Relaxed point defects in SnTaO3 (C2)

Each is one defect in a periodic cell, named by the atoms that it adds and removes. Nearby atoms may have rearranged, and its site needn't be the most stable one. Unless it was free, the lattice is the bulk crystal's, which may come from another functional.

One interstitial H atom (HO36Sn12Ta12, charge -1), relaxed in r2SCAN:
61
Lattice="6.9173 0 -6.8711 6.3394 -4.5923 6.8472 -5.3027 -9.1845 0.0096" pbc="T T T"
O 1.84 -8.994 -4.579
O 4.506 -4.402 -4.615
O 7.21 -3.476 -4.57
O 4.024 -1.581 -4.596
O 4.518 -8.044 -4.536
O 1.404 -6.189 -4.541
Ta 6.13 -4.626 -3.469
Ta 3.494 -3.106 -3.452
Ta 3.476 -0.006 -3.451
Ta 3.464 -9.224 -3.431
Ta 0.83 -7.717 -3.416
Ta 6.111 -7.737 -3.431
Ta 0.856 -4.61 -3.41
Ta 8.783 -3.147 -3.436
O 5.116 -3.385 -2.402
O 2.915 -10.812 -2.3
O -0.212 -8.993 -2.275
O 5.086 -9.017 -2.281
O 2.415 -8.047 -2.313
O 7.717 -8.026 -2.343
O 0.297 -6.188 -2.279
O 5.554 -6.196 -2.32
O 2.494 -4.382 -2.274
O 7.743 -4.423 -2.293
O 10.371 -3.464 -2.343
O 2.93 -1.587 -2.321
Sn 7.881 -13.752 -0.003
Sn 2.623 -10.777 -0.001
Sn 7.984 -10.746 -0.009
Sn 5.314 -9.294 0.009
Sn -0.061 -9.217 0.001
Sn 10.594 -9.186 -0.021
Sn 5.193 -6.319 -0.031
Sn 0.012 -6.16 0.006
Sn 10.557 -6.129 -0.041
Sn 7.829 -4.646 -0.011
Sn 2.774 -4.531 0.001
H 4.372 -3.719 -0.036
Sn 2.524 -1.519 -0.02
O 2.92 -4.388 2.248
O 8.191 -4.384 2.246
O 5.577 -12.595 2.318
O -2.91 -10.794 2.306
O 2.405 -10.778 2.287
O 0.235 -9.001 2.272
O 5.556 -9.02 2.297
O 2.934 -8.029 2.322
O 8.224 -8.021 2.311
O -0.246 -6.221 2.294
O 5.079 -6.207 2.294
O 5.578 -3.428 2.321
Ta 1.861 -12.305 3.433
Ta 1.859 -9.196 3.413
Ta 4.531 -7.739 3.438
Ta 4.526 -4.627 3.406
O 3.462 -12.613 4.523
O 6.13 -8.022 4.539
O 1.328 -10.774 4.566
O 3.482 -8.99 4.585
O 3.973 -6.199 4.556
O 6.133 -4.387 4.576

In in place of one Sn atom (InO36Sn11Ta12, charge +1), loosely relaxed in r2SCAN:
60
Lattice="6.9173 0 -6.8711 6.3394 -4.5923 6.8472 -5.3027 -9.1845 0.0096" pbc="T T T"
O 1.868 -9.015 -4.571
O 1.396 -6.253 -4.645
O 4.553 -4.375 -4.62
O 4.021 -1.61 -4.578
O 4.537 -8.04 -4.532
O 7.204 -3.455 -4.545
Ta 6.153 -4.65 -3.463
Ta 3.499 -9.205 -3.391
Ta 6.128 -7.753 -3.369
Ta 0.82 -7.746 -3.434
Ta 3.494 -3.152 -3.403
Ta 8.774 -3.121 -3.419
Ta 3.472 -0.035 -3.441
O 7.788 -8.01 -2.379
O 0.282 -6.176 -2.353
O 2.903 -10.796 -2.262
O 2.4 -8.042 -2.297
O 5.602 -6.201 -2.256
O 2.415 -4.419 -2.333
O 7.742 -4.401 -2.256
O 5.062 -3.501 -2.315
O 10.345 -3.467 -2.317
O 2.944 -1.622 -2.29
O -0.228 -8.98 -2.248
O 5.075 -8.952 -2.223
Sn 2.334 -10.879 -0.054
Sn 0.049 -6.105 -0.067
Sn -0.135 -9.163 0.033
Sn 10.653 -6.145 0.037
Sn 5.213 -5.917 -0.045
Sn 7.966 -4.661 -0.015
Sn -2.476 -4.511 0.031
Sn 2.609 -4.525 -0.014
Sn 2.605 -1.588 0.016
Sn 0.023 -0.103 0.023
In 8.802 -11.158 0.103
Sn 4.29 -8.69 0.36
O 5.553 -8.946 2.127
O 2.354 -10.821 2.238
O 3.043 -8.159 2.191
O 8.297 -8.064 2.224
O 2.886 -4.368 2.249
O 8.193 -4.393 2.24
O 5.571 -12.655 2.31
O -2.886 -10.78 2.327
O 0.257 -8.987 2.266
O -0.274 -6.219 2.305
O 4.998 -6.174 2.277
O 5.557 -3.438 2.32
Ta 7.2 -9.248 3.225
Ta 1.85 -12.327 3.438
Ta 1.877 -9.249 3.417
Ta 4.496 -4.601 3.425
Ta 4.568 -7.692 3.484
O 6.173 -8.045 4.417
O 3.442 -12.65 4.542
O 1.404 -10.774 4.579
O 3.505 -8.951 4.554
O 3.985 -6.195 4.594
O 6.119 -4.403 4.587

In in place of one Sn atom (InO36Sn11Ta12, charge +3), loosely relaxed in r2SCAN:
60
Lattice="6.9173 0 -6.8711 6.3394 -4.5923 6.8472 -5.3027 -9.1845 0.0096" pbc="T T T"
In 3.312 -6.33 -5.724
O 1.891 -8.874 -4.844
O 4.397 -7.838 -4.575
O 1.519 -6.2 -4.553
O 4.434 -4.501 -4.566
O 7.137 -3.468 -4.568
O 3.986 -1.644 -4.603
Ta 3.459 -9.232 -3.486
Ta 0.768 -7.754 -3.527
Ta 6.157 -7.735 -3.438
Ta 6.104 -4.647 -3.449
Ta 3.454 -3.156 -3.423
Ta 8.717 -3.138 -3.436
O 7.805 -7.903 -2.47
O 5.072 -9.009 -2.446
O 2.32 -8.145 -2.398
O 0.238 -6.224 -2.392
O 2.849 -10.785 -2.323
O -0.238 -9.003 -2.308
O 5.598 -6.222 -2.275
O 2.379 -4.385 -2.271
O 7.703 -4.402 -2.264
O 5.045 -3.472 -2.334
O 10.269 -3.442 -2.29
O 2.926 -1.615 -2.291
Sn -2.159 -4.424 -0.261
Sn 2.347 -10.896 -0.062
Sn -0.038 -9.156 -0.083
Sn 0.199 -6.16 -0.046
Sn 10.439 -6.18 0.02
Sn 5.243 -6 -0.041
Sn 2.691 -4.556 0.022
Sn 7.87 -4.64 0.036
Sn 2.78 -1.634 -0.028
Sn -0.026 -0.635 -0.022
Sn 4.345 -8.776 0.418
O 3.069 -8.166 2.149
O 2.364 -10.828 2.232
O 0.238 -8.978 2.213
O 5.553 -8.956 2.173
O -0.329 -6.205 2.217
O 2.34 -1.603 2.242
O 5.534 -12.678 2.251
O 8.226 -8.043 2.272
O 5.013 -6.126 2.304
O 2.894 -4.359 2.27
O 8.143 -4.391 2.253
O 5.558 -3.432 2.43
Ta 7.169 -9.225 3.328
Ta 1.85 -9.246 3.394
Ta 4.545 -7.643 3.433
Ta 9.76 -4.636 3.38
Ta 1.84 -12.269 3.535
Ta 4.472 -4.56 3.514
O 1.355 -10.698 4.535
O 3.491 -8.94 4.542
O 6.095 -8.038 4.488
O 3.451 -12.657 4.55
O 3.959 -6.192 4.609
O 6.073 -4.324 4.776

In in place of one Sn atom (InO36Sn11Ta12, atomic moments summing to 0.5 μB), loosely relaxed in r2SCAN:
60
Lattice="6.9173 0 -6.8711 6.3394 -4.5923 6.8472 -5.3027 -9.1845 0.0096" pbc="T T T"
O 1.844 -8.986 -4.628
O 4.537 -8.041 -4.556
O 1.329 -6.186 -4.564
O 4.508 -4.39 -4.606
O 3.987 -1.617 -4.581
O 7.175 -3.443 -4.547
Ta 3.46 -9.201 -3.455
Ta 0.805 -7.717 -3.464
Ta 6.119 -7.728 -3.437
Ta 0.795 -4.622 -3.421
Ta 6.119 -4.621 -3.439
Ta 3.458 -3.149 -3.433
Ta 8.762 -3.122 -3.438
Ta 3.461 -0.035 -3.439
O 2.392 -8.031 -2.355
O 2.915 -10.774 -2.304
O -0.225 -8.984 -2.272
O 5.063 -8.973 -2.274
O 7.706 -8.062 -2.336
O 0.255 -6.202 -2.282
O 5.589 -6.2 -2.291
O 2.416 -4.397 -2.26
O 7.732 -4.386 -2.272
O 5.045 -3.465 -2.324
O 10.349 -3.438 -2.338
O 2.934 -1.615 -2.29
Sn 2.635 -10.741 0.005
In 7.927 -10.373 -0.026
Sn 0.006 -9.166 -0.016
Sn 5.243 -9.163 -0.011
Sn 0.011 -6.152 -0.013
Sn 5.286 -6.152 -0.007
Sn 10.548 -6.193 -0.022
Sn -2.607 -4.614 0
Sn 2.65 -4.616 0.004
Sn 7.933 -4.58 0.002
Sn 2.703 -1.593 -0.004
Sn -0.009 -0.206 -0.003
O 8.182 -4.395 2.249
O 5.551 -12.644 2.298
O -2.909 -10.786 2.289
O 2.396 -10.801 2.272
O 0.236 -8.983 2.251
O 5.524 -8.977 2.258
O 8.207 -8.056 2.307
O 2.913 -8.043 2.299
O -0.258 -6.197 2.294
O 5.034 -6.185 2.282
O 2.881 -4.385 2.258
O 5.561 -3.446 2.327
Ta 1.853 -9.223 3.407
Ta 4.49 -7.719 3.419
Ta 4.491 -4.612 3.429
Ta 1.844 -12.32 3.451
O 3.438 -12.65 4.536
O 1.315 -10.786 4.55
O 6.075 -8.032 4.532
O 3.464 -8.985 4.577
O 3.938 -6.19 4.561
O 6.111 -4.406 4.6

In in place of one Sn atom (InO36Sn11Ta12, charge +2, atomic moments summing to 0.6 μB), loosely relaxed in r2SCAN:
60
Lattice="6.9173 0 -6.8711 6.3394 -4.5923 6.8472 -5.3027 -9.1845 0.0096" pbc="T T T"
In 3.042 -6.815 -6.1
O 1.858 -8.978 -4.605
O 4.383 -7.91 -4.569
O 4.516 -4.358 -4.645
O 7.185 -3.47 -4.573
O 3.991 -1.59 -4.604
O 1.515 -6.263 -4.54
Ta 6.12 -4.63 -3.46
Ta 3.458 -9.238 -3.383
Ta 0.797 -7.768 -3.407
Ta 6.112 -7.724 -3.441
Ta 3.464 -3.125 -3.44
Ta 8.758 -3.142 -3.449
O 7.778 -7.889 -2.472
O 5.083 -8.968 -2.353
O 2.875 -10.818 -2.283
O 2.36 -8.119 -2.256
O 0.268 -6.193 -2.336
O 5.575 -6.196 -2.286
O 2.411 -4.394 -2.317
O 7.715 -4.404 -2.274
O 5.039 -3.472 -2.342
O 10.312 -3.486 -2.327
O 2.917 -1.602 -2.304
O -0.261 -9.001 -2.246
Sn 2.322 -10.898 -0.051
Sn 0.139 -6.154 -0.058
Sn 5.248 -6 -0.051
Sn 0.047 -0.249 -0.053
Sn -0.093 -9.183 -0.015
Sn 10.582 -6.092 0.008
Sn 7.932 -4.653 -0.008
Sn 2.664 -4.564 -0.029
Sn -2.296 -4.443 -0.02
Sn 2.69 -1.636 -0.01
Sn 4.304 -8.752 0.432
O 2.355 -10.791 2.207
O 0.218 -8.967 2.227
O 5.553 -8.981 2.168
O 3.068 -8.159 2.171
O 8.252 -8.047 2.236
O -0.348 -6.193 2.233
O 2.892 -4.373 2.229
O 8.167 -4.365 2.222
O 5.564 -12.632 2.321
O -2.913 -10.776 2.306
O 5.016 -6.177 2.291
O 5.555 -3.433 2.329
Ta 7.202 -9.255 3.265
Ta 1.846 -9.22 3.415
Ta 4.496 -4.594 3.424
Ta 9.766 -4.606 3.385
Ta 1.831 -12.26 3.455
Ta 4.564 -7.688 3.493
O 3.424 -12.621 4.524
O 1.332 -10.711 4.503
O 6.147 -8.068 4.46
O 3.463 -8.922 4.57
O 3.993 -6.188 4.603
O 6.1 -4.356 4.628

One interstitial Al atom (AlO36Sn12Ta12, charge +3), loosely relaxed in r2SCAN:
61
Lattice="6.9173 0 -6.8711 6.3394 -4.5923 6.8472 -5.3027 -9.1845 0.0096" pbc="T T T"
O 1.863 -9.079 -4.584
O 1.308 -6.238 -4.59
O 4.508 -4.416 -4.614
O 3.949 -1.623 -4.575
O 7.15 -3.36 -4.548
O 4.447 -7.941 -4.446
Ta 0.777 -7.763 -3.455
Ta 6.107 -7.665 -3.477
Ta 6.096 -4.608 -3.464
Ta 8.712 -3.161 -3.46
Ta 3.414 -9.189 -3.408
Ta 3.431 -3.169 -3.433
Ta 3.434 -0.058 -3.427
O 7.746 -7.949 -2.463
O 10.549 -3.097 -2.503
O 2.854 -10.809 -2.354
O 5.272 -9.35 -2.446
O -0.251 -9.014 -2.27
O 2.416 -8.031 -2.316
O 0.245 -6.24 -2.318
O 5.52 -6.226 -2.329
O 2.382 -4.406 -2.262
O 7.791 -4.439 -2.321
O 5.052 -3.487 -2.339
O 2.906 -1.624 -2.295
Sn -0.024 -9.273 -0.052
Sn -0.017 -6.22 -0.062
Sn 2.646 -10.795 -0.007
Sn 7.914 -10.803 0.019
Sn 5.297 -9.253 0.007
Sn 5.275 -6.192 -0.044
Sn 10.593 -6.211 0.027
Sn -2.685 -4.674 0.01
Sn 2.612 -4.662 -0.026
Sn 7.951 -4.667 -0.013
Sn 2.687 -1.632 -0.017
Sn 0.002 -0.095 -0.024
O 5.499 -8.968 2.228
O 5.544 -12.694 2.301
O 2.443 -10.802 2.324
O 8.21 -8.103 2.294
O 2.852 -7.996 2.277
O -0.21 -6.223 2.277
O 5.086 -6.159 2.279
O 2.831 -4.473 2.336
O 8.094 -4.423 2.271
O -2.522 -10.801 2.418
O 0.013 -9.348 2.402
O 5.344 -3.1 2.458
Ta 1.877 -12.33 3.438
Al -0.815 -10.811 3.414
Ta 1.879 -9.177 3.379
Ta 7.119 -9.239 3.402
Ta 4.489 -7.719 3.405
Ta 4.483 -4.667 3.412
O 0.898 -10.791 4.412
O 3.424 -12.565 4.524
O 3.435 -9.049 4.533
O 6.036 -8.055 4.505
O 3.884 -6.162 4.528
O 6.14 -4.476 4.494

One interstitial Al atom (AlO36Sn12Ta12, charge +1), loosely relaxed in r2SCAN:
61
Lattice="6.9173 0 -6.8711 6.3394 -4.5923 6.8472 -5.3027 -9.1845 0.0096" pbc="T T T"
O 1.922 -8.972 -4.576
O 4.655 -8.214 -4.612
O 1.356 -6.167 -4.615
O 4.517 -4.395 -4.634
O 3.974 -1.597 -4.57
O 7.224 -3.323 -4.531
Ta 0.797 -7.685 -3.541
Ta 6.155 -4.532 -3.481
Ta 3.459 -3.154 -3.488
Ta 8.829 -3.108 -3.412
Ta 3.452 -0.034 -3.409
Ta 3.414 -9.151 -3.274
Ta 6.143 -7.61 -3.313
O 7.758 -7.946 -2.374
O 5.072 -3.388 -2.391
O 2.888 -10.735 -2.306
O -0.161 -9.019 -2.317
O 2.374 -7.915 -2.308
O 0.242 -6.196 -2.347
O 5.546 -6.094 -2.283
O 2.437 -4.416 -2.312
O 7.758 -4.366 -2.294
O 10.364 -3.498 -2.289
O 2.853 -1.63 -2.306
O 5.021 -8.799 -2.18
Sn 0.455 -9.163 -0.27
Sn 2.175 -1.675 -0.264
Sn 0.094 -6.222 -0.053
Sn 12.987 -4.682 -0.086
Sn 7.987 -10.787 -0.03
Sn 10.42 -6.216 -0.048
Sn 5.227 -6.07 0.022
Sn -2.608 -4.667 -0.014
Sn 2.534 -4.554 -0.04
Sn 7.906 -4.58 -0.007
Sn 2.911 -10.734 0.081
Sn 5.445 -9.112 0.058
Al -1.465 -9.705 1.47
O 5.521 -12.613 2.312
O 2.395 -10.823 2.29
O 5.503 -9.005 2.26
O 2.836 -8.084 2.309
O 8.191 -8.037 2.28
O -0.251 -6.189 2.314
O 4.983 -6.225 2.272
O 2.872 -4.358 2.257
O 8.189 -4.407 2.26
O 5.536 -3.458 2.322
O -2.546 -10.733 2.538
O 0.033 -9.235 2.481
Ta 1.829 -12.361 3.431
Ta 1.819 -9.269 3.42
Ta 7.134 -9.185 3.42
Ta 4.443 -7.757 3.418
Ta 4.473 -4.655 3.41
O 6.061 -8.02 4.503
O 3.897 -6.235 4.544
O 3.424 -12.667 4.554
O 1.295 -10.829 4.57
O 3.434 -9.049 4.566
O 6.096 -4.451 4.562

One interstitial Al atom (AlO36Sn12Ta12, charge +2, atomic moments summing to 0.6 μB), loosely relaxed in r2SCAN:
61
Lattice="6.9173 0 -6.8711 6.3394 -4.5923 6.8472 -5.3027 -9.1845 0.0096" pbc="T T T"
O 1.924 -8.956 -4.569
O 4.64 -8.211 -4.59
O 1.357 -6.166 -4.612
O 4.517 -4.397 -4.643
O 3.976 -1.599 -4.58
O 7.224 -3.341 -4.541
Ta 0.782 -7.678 -3.543
Ta 6.15 -4.535 -3.477
Ta 3.461 -3.158 -3.502
Ta 0.797 -4.591 -3.421
Ta 8.822 -3.12 -3.42
Ta 3.444 -0.033 -3.43
Ta 3.399 -9.157 -3.252
Ta 6.136 -7.606 -3.307
O 7.748 -7.96 -2.373
O 5.068 -3.39 -2.395
O 2.885 -10.751 -2.299
O -0.184 -9.015 -2.321
O 2.326 -7.959 -2.264
O 0.24 -6.194 -2.339
O 5.553 -6.094 -2.271
O 2.436 -4.405 -2.304
O 7.758 -4.369 -2.292
O 10.357 -3.493 -2.295
O 2.854 -1.629 -2.321
O 5.013 -8.806 -2.173
Sn 0.458 -9.098 -0.306
Sn 2.206 -1.715 -0.304
Sn 10.487 -6.21 -0.051
Sn 13.048 -4.617 -0.073
Sn 7.972 -10.763 -0.029
Sn 0.041 -6.173 -0.05
Sn 5.275 -6.083 0.037
Sn -2.626 -4.658 -0.015
Sn 2.592 -4.612 -0.033
Sn 7.944 -4.605 -0.015
Sn 2.891 -10.787 0.096
Sn 5.41 -9.124 0.067
Al -1.465 -9.699 1.515
O 8.184 -4.398 2.245
O 5.522 -12.614 2.296
O 2.386 -10.819 2.282
O 5.505 -9.002 2.265
O 2.843 -8.083 2.308
O 8.192 -8.046 2.273
O -0.263 -6.195 2.312
O 4.985 -6.222 2.275
O 2.878 -4.359 2.25
O 5.538 -3.46 2.326
O 0.04 -9.222 2.446
O -2.584 -10.728 2.505
Ta 1.828 -12.357 3.434
Ta 1.826 -9.264 3.419
Ta 4.449 -7.754 3.421
Ta 4.477 -4.651 3.417
O 3.42 -12.673 4.546
O 6.065 -8.017 4.512
O 1.295 -10.822 4.57
O 3.433 -9.044 4.57
O 3.907 -6.231 4.553
O 6.1 -4.444 4.574

One interstitial Ag atom (AgO36Sn12Ta12, charge +1), loosely relaxed in r2SCAN:
61
Lattice="6.9173 0 -6.8711 6.3394 -4.5923 6.8472 -5.3027 -9.1845 0.0096" pbc="T T T"
O 1.843 -8.982 -4.608
O 1.344 -6.192 -4.573
O 4.499 -4.379 -4.597
O 7.18 -3.463 -4.561
O 3.988 -1.602 -4.594
O 4.52 -8.04 -4.543
Ta 6.117 -4.628 -3.454
Ta 3.44 -3.128 -3.451
Ta 3.463 -0.023 -3.451
Ta 3.458 -9.208 -3.438
Ta 0.808 -7.722 -3.428
Ta 6.104 -7.728 -3.435
Ta 0.803 -4.62 -3.425
Ta 8.759 -3.128 -3.447
O 2.918 -10.789 -2.293
O -0.23 -8.984 -2.265
O 5.07 -8.984 -2.263
O 2.394 -8.04 -2.332
O 7.692 -8.048 -2.335
O 0.265 -6.195 -2.282
O 5.572 -6.191 -2.296
O 2.424 -4.388 -2.267
O 7.716 -4.386 -2.275
O 10.34 -3.464 -2.34
O 5.053 -3.435 -2.321
O 2.93 -1.602 -2.297
Sn 7.904 -13.743 0.004
Sn 2.716 -10.726 0.001
Sn 7.97 -10.737 -0.009
Sn 5.329 -9.207 -0.015
Sn 10.584 -9.181 -0.033
Sn -0.026 -9.106 0.001
Sn 5.301 -6.177 -0.011
Sn 10.615 -6.165 -0.023
Sn -0.04 -6.115 -0.006
Sn 2.602 -4.603 0.003
Sn 7.988 -4.619 -0.022
Ag 5.328 -2.9 -0.019
Sn 2.582 -1.517 -0.014
O 5.534 -8.982 2.239
O 2.886 -4.385 2.243
O 8.178 -4.385 2.24
O 5.564 -12.637 2.302
O -2.919 -10.788 2.29
O 2.367 -10.791 2.275
O 0.222 -8.983 2.257
O 2.905 -8.046 2.312
O 8.2 -8.035 2.305
O -0.272 -6.199 2.284
O 5.031 -6.194 2.269
O 5.545 -3.433 2.293
Ta 1.855 -12.315 3.438
Ta 1.839 -9.21 3.421
Ta 4.492 -7.731 3.411
Ta 4.484 -4.629 3.424
O 3.44 -12.626 4.521
O 6.077 -8.047 4.524
O 1.316 -10.786 4.574
O 3.459 -8.985 4.589
O 3.956 -6.198 4.558
O 6.104 -4.384 4.568

One interstitial Ag atom (AgO36Sn12Ta12, charge +3), relaxed in r2SCAN:
61
Lattice="6.9173 0 -6.8711 6.3394 -4.5923 6.8472 -5.3027 -9.1845 0.0096" pbc="T T T"
Sn 4.116 -4.596 -6.716
O 1.854 -8.924 -4.615
O 4.584 -8.12 -4.569
O 7.146 -3.525 -4.63
O 1.397 -6.114 -4.509
O 4.496 -4.402 -4.497
O 4.109 -1.663 -4.463
Ta 8.791 -3.125 -3.603
Ta 3.603 -0.048 -3.552
Ta 3.467 -9.264 -3.471
Ta 6.151 -7.815 -3.433
Ta 0.88 -7.665 -3.376
Ta 6.139 -4.704 -3.396
Ta 0.85 -4.576 -3.33
Ta 3.538 -3.144 -3.192
O 10.365 -3.425 -2.5
O 2.939 -10.836 -2.33
O 5.076 -9.034 -2.262
O -0.179 -8.922 -2.265
O 7.705 -8.159 -2.294
O 2.448 -8.05 -2.316
O 5.648 -6.274 -2.263
O 7.791 -4.406 -2.34
O 0.333 -6.158 -2.201
O 5.141 -3.55 -2.195
O 3.034 -1.554 -2.163
O 2.438 -4.331 -1.991
Sn -2.687 -9.577 -0.401
Sn 10.513 -6.167 -0.105
Sn 7.947 -4.535 -0.086
Sn 2.732 -10.771 -0.037
Sn 7.881 -10.695 0.027
Sn 5.283 -9.2 -0.038
Sn 0.188 -9.14 0.019
Sn 5.49 -6.271 0.009
Sn -0.166 -6.24 0.048
Sn 2.67 -5.313 0.041
Sn 7.688 -13.629 0.057
Ag -0.187 -3.181 0.053
O 2.946 -4.369 2.049
O 0.31 -9.012 2.25
O 8.3 -4.363 2.246
O 2.283 -1.593 2.183
O 5.647 -12.589 2.28
O 2.454 -10.825 2.318
O 5.615 -8.939 2.346
O 2.948 -8.059 2.348
O -0.265 -6.256 2.299
O 5.051 -6.213 2.264
O 5.685 -3.471 2.289
O 8.31 -8.007 2.509
Ta 4.546 -4.604 3.34
Ta 1.913 -12.364 3.462
Ta 1.913 -9.265 3.463
Ta 4.506 -7.719 3.46
O 1.438 -10.848 4.638
O 6.107 -7.971 4.634
O 3.969 -6.153 4.566
O 6.099 -4.391 4.589
O 3.483 -12.821 4.656
O 3.493 -8.954 4.657

One interstitial Ag atom (AgO36Sn12Ta12, charge +2, atomic moments summing to 0.6 μB), loosely relaxed in r2SCAN:
61
Lattice="6.9173 0 -6.8711 6.3394 -4.5923 6.8472 -5.3027 -9.1845 0.0096" pbc="T T T"
O 1.857 -8.971 -4.615
O 1.345 -6.191 -4.576
O 4.508 -4.359 -4.589
O 3.98 -1.598 -4.605
O 4.527 -8.036 -4.546
O 7.193 -3.458 -4.532
Ta 3.467 -9.209 -3.445
Ta 0.818 -7.723 -3.42
Ta 6.104 -7.712 -3.429
Ta 0.813 -4.618 -3.429
Ta 6.116 -4.616 -3.442
Ta 3.441 -3.116 -3.437
Ta 8.768 -3.129 -3.413
O 2.944 -10.779 -2.268
O -0.248 -8.967 -2.258
O 5.073 -8.967 -2.254
O 2.394 -8.064 -2.318
O 7.693 -8.031 -2.332
O 0.293 -6.193 -2.27
O 5.568 -6.178 -2.281
O 2.423 -4.37 -2.253
O 10.351 -3.48 -2.323
O 5.053 -3.422 -2.302
O 2.934 -1.583 -2.295
O 7.713 -4.374 -2.229
Sn 7.933 -13.749 -0.006
Sn 7.991 -10.757 -0.011
Sn 2.676 -10.572 -0.005
Sn 5.374 -9.222 -0.02
Sn 10.563 -9.174 -0.033
Sn -0.163 -9.09 0.01
Sn 5.136 -6.231 -0.024
Sn 10.67 -6.181 -0.025
Sn -0.026 -6.091 -0.006
Sn 7.928 -4.888 -0.023
Sn 2.572 -4.568 0.02
Ag 5.491 -3.022 -0.039
Sn 2.559 -1.54 -0.014
O 5.548 -8.969 2.226
O 2.885 -4.373 2.249
O 8.191 -4.356 2.176
O 5.587 -12.64 2.292
O -2.921 -10.793 2.298
O 2.352 -10.769 2.251
O 0.215 -8.969 2.256
O 2.912 -8.059 2.306
O 8.211 -8.031 2.308
O -0.273 -6.181 2.29
O 5.009 -6.197 2.256
O 5.544 -3.441 2.269
Ta 1.854 -12.304 3.403
Ta 1.83 -9.2 3.424
Ta 4.496 -7.738 3.41
Ta 4.49 -4.632 3.422
Ta 9.805 -4.606 3.371
O 3.431 -12.623 4.487
O 6.072 -8.064 4.526
O 1.319 -10.785 4.563
O 3.449 -8.972 4.601
O 3.98 -6.201 4.565
O 6.113 -4.372 4.554

One interstitial Cl atom (ClO36Sn12Ta12, charge -1), loosely relaxed in r2SCAN:
61
Lattice="6.9173 0 -6.8711 6.3394 -4.5923 6.8472 -5.3027 -9.1845 0.0096" pbc="T T T"
O 4.482 -4.451 -4.673
O 1.825 -9.016 -4.569
O 1.361 -6.219 -4.564
O 7.203 -3.472 -4.596
O 4.008 -1.614 -4.602
O 4.505 -8.036 -4.536
Ta 6.129 -4.654 -3.512
Ta 3.453 -3.161 -3.501
Ta 8.764 -3.14 -3.451
Ta 3.455 -9.222 -3.431
Ta 0.807 -7.743 -3.417
Ta 6.106 -7.744 -3.437
Ta 0.815 -4.634 -3.441
Ta 3.466 -0.055 -3.438
O 5.061 -3.463 -2.491
O 2.9 -10.803 -2.305
O -0.213 -9.022 -2.273
O 5.083 -9.013 -2.286
O 7.703 -8.065 -2.343
O 2.408 -8.033 -2.323
O 0.259 -6.204 -2.304
O 5.575 -6.199 -2.327
O 2.441 -4.409 -2.309
O 7.715 -4.411 -2.306
O 10.326 -3.48 -2.307
O 2.916 -1.649 -2.328
Sn 7.907 -10.767 -0.001
Sn 2.641 -10.67 0.016
Sn 5.327 -9.182 -0.011
Sn -0.068 -9.075 0.006
Sn 5.343 -6.15 0.002
Sn 10.559 -6.223 -0.023
Sn 0.041 -6.084 -0.022
Sn 8.03 -4.582 -0.028
Sn 13.165 -4.627 0.003
Sn 2.665 -4.533 0.002
Cl 5.292 -2.633 -0.005
Sn 2.562 -1.462 -0.037
O 5.55 -12.635 2.323
O 2.373 -10.852 2.317
O -2.903 -10.794 2.302
O 0.208 -9.026 2.272
O 5.53 -9.02 2.257
O 2.892 -8.089 2.307
O 8.188 -8.064 2.258
O -0.246 -6.244 2.265
O 5.017 -6.23 2.306
O 2.903 -4.405 2.275
O 8.186 -4.418 2.274
O 5.573 -3.532 2.445
Ta 1.828 -9.256 3.418
Ta 4.486 -7.778 3.414
Ta 1.85 -12.369 3.493
Ta 4.477 -4.678 3.491
O 6.085 -8.064 4.519
O 3.451 -12.693 4.577
O 1.29 -10.822 4.587
O 3.455 -9.044 4.566
O 3.924 -6.267 4.581
O 6.109 -4.463 4.657
Sn 3.646 -9.266 6.842

One interstitial Cl atom (ClO36Sn12Ta12, charge +1), loosely relaxed in r2SCAN:
61
Lattice="6.9173 0 -6.8711 6.3394 -4.5923 6.8472 -5.3027 -9.1845 0.0096" pbc="T T T"
O 1.873 -8.929 -4.62
O 1.385 -6.164 -4.563
O 4.516 -4.37 -4.578
O 7.25 -3.464 -4.563
O 3.998 -1.589 -4.577
O 4.548 -7.98 -4.517
Ta 3.479 -9.156 -3.431
Ta 0.824 -7.691 -3.422
Ta 6.155 -7.692 -3.421
Ta 0.824 -4.587 -3.437
Ta 6.153 -4.59 -3.422
Ta 3.472 -3.112 -3.39
Ta 8.819 -3.069 -3.407
Ta 3.49 -0.007 -3.448
O 10.421 -3.428 -2.404
O 2.982 -10.737 -2.258
O 7.736 -8.052 -2.312
O 2.379 -8.05 -2.312
O 0.279 -6.166 -2.282
O 7.78 -4.305 -2.251
O 5.084 -3.416 -2.332
O 2.962 -1.556 -2.264
O -0.219 -8.942 -2.246
O 5.093 -8.923 -2.244
O 5.793 -6.159 -2.229
O 2.358 -4.246 -2.211
Cl 3.57 -6.079 -0.284
Sn 7.931 -13.731 -0.027
Sn 7.967 -10.767 -0.012
Sn 2.664 -10.638 0.017
Sn 5.389 -9.338 -0.007
Sn 10.495 -9.15 0.015
Sn 0.008 -9.119 0.002
Sn -0.272 -6.137 -0.025
Sn 10.655 -6.115 -0.033
Sn 8.184 -4.415 -0.018
Sn 2.623 -1.32 -0.016
Sn 6.011 -6.455 0.111
Sn 1.965 -4.18 0.123
O 5.555 -8.972 2.245
O 8.227 -4.351 2.227
O 2.895 -4.309 2.175
O 5.614 -3.428 2.243
O 5.593 -12.618 2.3
O 2.403 -10.765 2.273
O -2.923 -10.723 2.291
O 0.262 -8.933 2.256
O 2.938 -8.031 2.323
O 8.242 -8.031 2.29
O -0.296 -6.164 2.265
O 5.185 -6.207 2.264
Ta 4.528 -4.606 3.283
Ta 1.865 -12.304 3.431
Ta 1.882 -9.195 3.428
Ta 4.514 -7.702 3.428
O 3.444 -12.631 4.531
O 6.077 -8.035 4.543
O 3.95 -6.152 4.496
O 6.106 -4.373 4.539
O 1.335 -10.78 4.571
O 3.479 -8.965 4.609
